Relaxed surfaces of Cu2MgGeTe3S (Cm)

Miller indices refer to the conventional cell with roughly a = 8.3 Å, b = 8.4 Å, c = 7.0 Å, beta = 125.3°. A slab's termination, or an adsorbate's site, needn't be the most stable one. Unless it was free, the lattice is the bulk crystal's, which may come from another functional.

A (130) slab (20 Cu, 10 Ge, 10 Mg, 10 S and 30 Te atoms), relaxed in r2SCAN+rVV10 with the first 32 atoms held:
80
Lattice="10.9895 0 0 -0.4062 13.9688 0 0 0 27.2185" pbc="T T F"
S 5.188 5.787 11.219
S 4.985 12.771 11.219
Ge 4.747 0.962 11.458
Ge 4.544 7.947 11.458
Te 9.273 6.969 11.846
Te 9.07 13.953 11.846
Cu 8.683 2.362 12.319
Cu 8.48 9.346 12.319
Te 2.366 0.839 12.44
Te 2.163 7.823 12.44
Mg 1.239 3.342 12.874
Mg 1.036 10.327 12.874
Te 6.234 2.327 13.031
Te 6.031 9.311 13.031
Cu 5.317 4.7 13.205
Cu 5.114 11.685 13.205
S 9.981 3.49 13.798
S 9.778 10.474 13.798
Ge 9.337 5.649 14.038
Ge 9.134 12.634 14.038
Te 3.077 4.672 14.425
Te 2.874 11.656 14.425
Cu 2.487 0.064 14.899
Cu 2.284 7.049 14.899
Te 6.956 5.526 15.02
Te 6.753 12.51 15.02
Mg 6.032 1.045 15.454
Mg 5.829 8.029 15.454
Te 0.038 0.03 15.611
Te -0.165 7.014 15.611
Cu 10.111 2.403 15.785
Cu 9.907 9.387 15.785
Te 4.335 5.5 7.175
Te 4.226 12.514 7.225
Te 6.942 6.547 7.34
Te 6.934 13.524 7.448
Ge -0.006 3.371 8.348
Ge -0.199 10.081 8.38
S 0.495 1.002 8.584
Mg 2.611 7.206 8.568
S 0.291 7.828 8.611
Mg 2.795 0.091 8.668
Cu 6.805 8.581 8.707
Cu 9.287 0.902 8.774
Cu 7.033 1.646 8.765
Te 4.619 2.266 9.217
Te 4.419 9.272 9.241
Cu 3.907 4.773 9.598
Cu 3.692 11.756 9.611
Te 8.444 10.084 9.828
Te 8.633 3.277 9.885
Mg 7.365 5.843 10.013
Mg 7.219 12.592 10.104
Te 1.463 4.517 10.332
Te 1.225 11.508 10.29
Cu 0.549 6.902 10.65
Cu 0.322 13.903 10.604
S 3.804 1.193 16.332
S 3.549 8.199 16.407
Ge 3.298 3.398 16.67
Ge 2.955 10.421 16.726
Te 7.588 9.433 17.1
Te 7.896 2.257 17.191
Cu 7.045 4.725 17.472
Te 0.816 3.098 17.566
Te 0.458 10.449 17.574
Cu 6.781 11.886 17.612
Cu 3.207 6.811 18.109
Cu 2.877 13.92 18.113
Mg 10.435 13.075 18.213
Mg -0.143 5.73 18.266
Te 4.666 4.698 18.412
Te 4.314 11.844 18.442
S 8.475 5.904 18.774
Ge 7.057 0.238 18.914
Ge 8.918 8.085 18.976
Cu 0.32 8.499 19.088
S 8.264 12.665 19.153
Te 1.478 1.052 19.437
Te 1.651 6.698 20.071

A (130) slab (14 Cu, 7 Ge, 7 Mg, 7 S and 21 Te atoms), relaxed in r2SCAN+rVV10 with the first 20 atoms held:
56
Lattice="6.9873 0 0 0.3195 10.9849 0 0 0 31.99" pbc="T T F"
Te 6.218 2.389 12.914
Mg 3.683 1.336 13.348
Te 4.842 6.299 13.505
Cu 2.444 5.452 13.679
S 3.789 10.079 14.272
Ge 1.612 9.497 14.511
Te 2.407 3.212 14.899
Cu 6.995 2.488 15.373
Te 1.666 7.114 15.493
Mg 6.118 6.06 15.928
Te 6.959 0.039 16.085
Cu 4.879 10.176 16.259
S 5.905 3.818 16.851
Ge 3.728 3.237 17.091
Te 4.842 7.937 17.479
Cu 2.444 7.212 17.952
Te 3.782 0.854 18.073
Mg 1.566 10.785 18.507
Te 2.407 4.763 18.664
Cu 6.995 3.916 18.838
Te 2.307 0.571 7.17
Te 1.915 3.4 7.454
Te 0.69 7.705 7.73
Cu 0.721 10.18 8.105
Mg 6.702 2.844 8.961
S 5.909 0.562 9.085
Cu 5.649 7.247 9.052
Ge 3.688 0.082 9.375
Te 4.894 4.839 9.625
Cu 2.411 3.964 9.979
Te 4.022 8.644 10.337
Mg 1.368 7.57 10.362
Te 2.391 1.623 10.994
Cu 6.985 0.714 11.083
S 1.432 5.352 11.573
Ge 6.199 4.81 11.885
Te 0.29 9.428 12.269
Cu 4.867 8.762 12.777
S 1.428 8.531 19.494
Ge 6.189 7.962 19.691
Te 7.004 1.69 20.17
Cu 4.609 0.922 20.556
Te 6.188 5.534 20.702
Mg 3.556 4.633 21.132
Te 4.855 9.463 21.343
Cu 2.385 8.658 21.565
S 3.53 2.327 21.995
Ge 1.326 1.659 22.431
Te 2.382 6.437 22.88
Mg 6.769 8.538 23.141
Cu 6.934 5.461 23.235
Cu 4.921 3.21 23.478
Te 1.924 10.298 23.503
Te 0.264 3.118 24.278
Ge 4.382 5.399 24.399
S 5.984 6.909 24.761
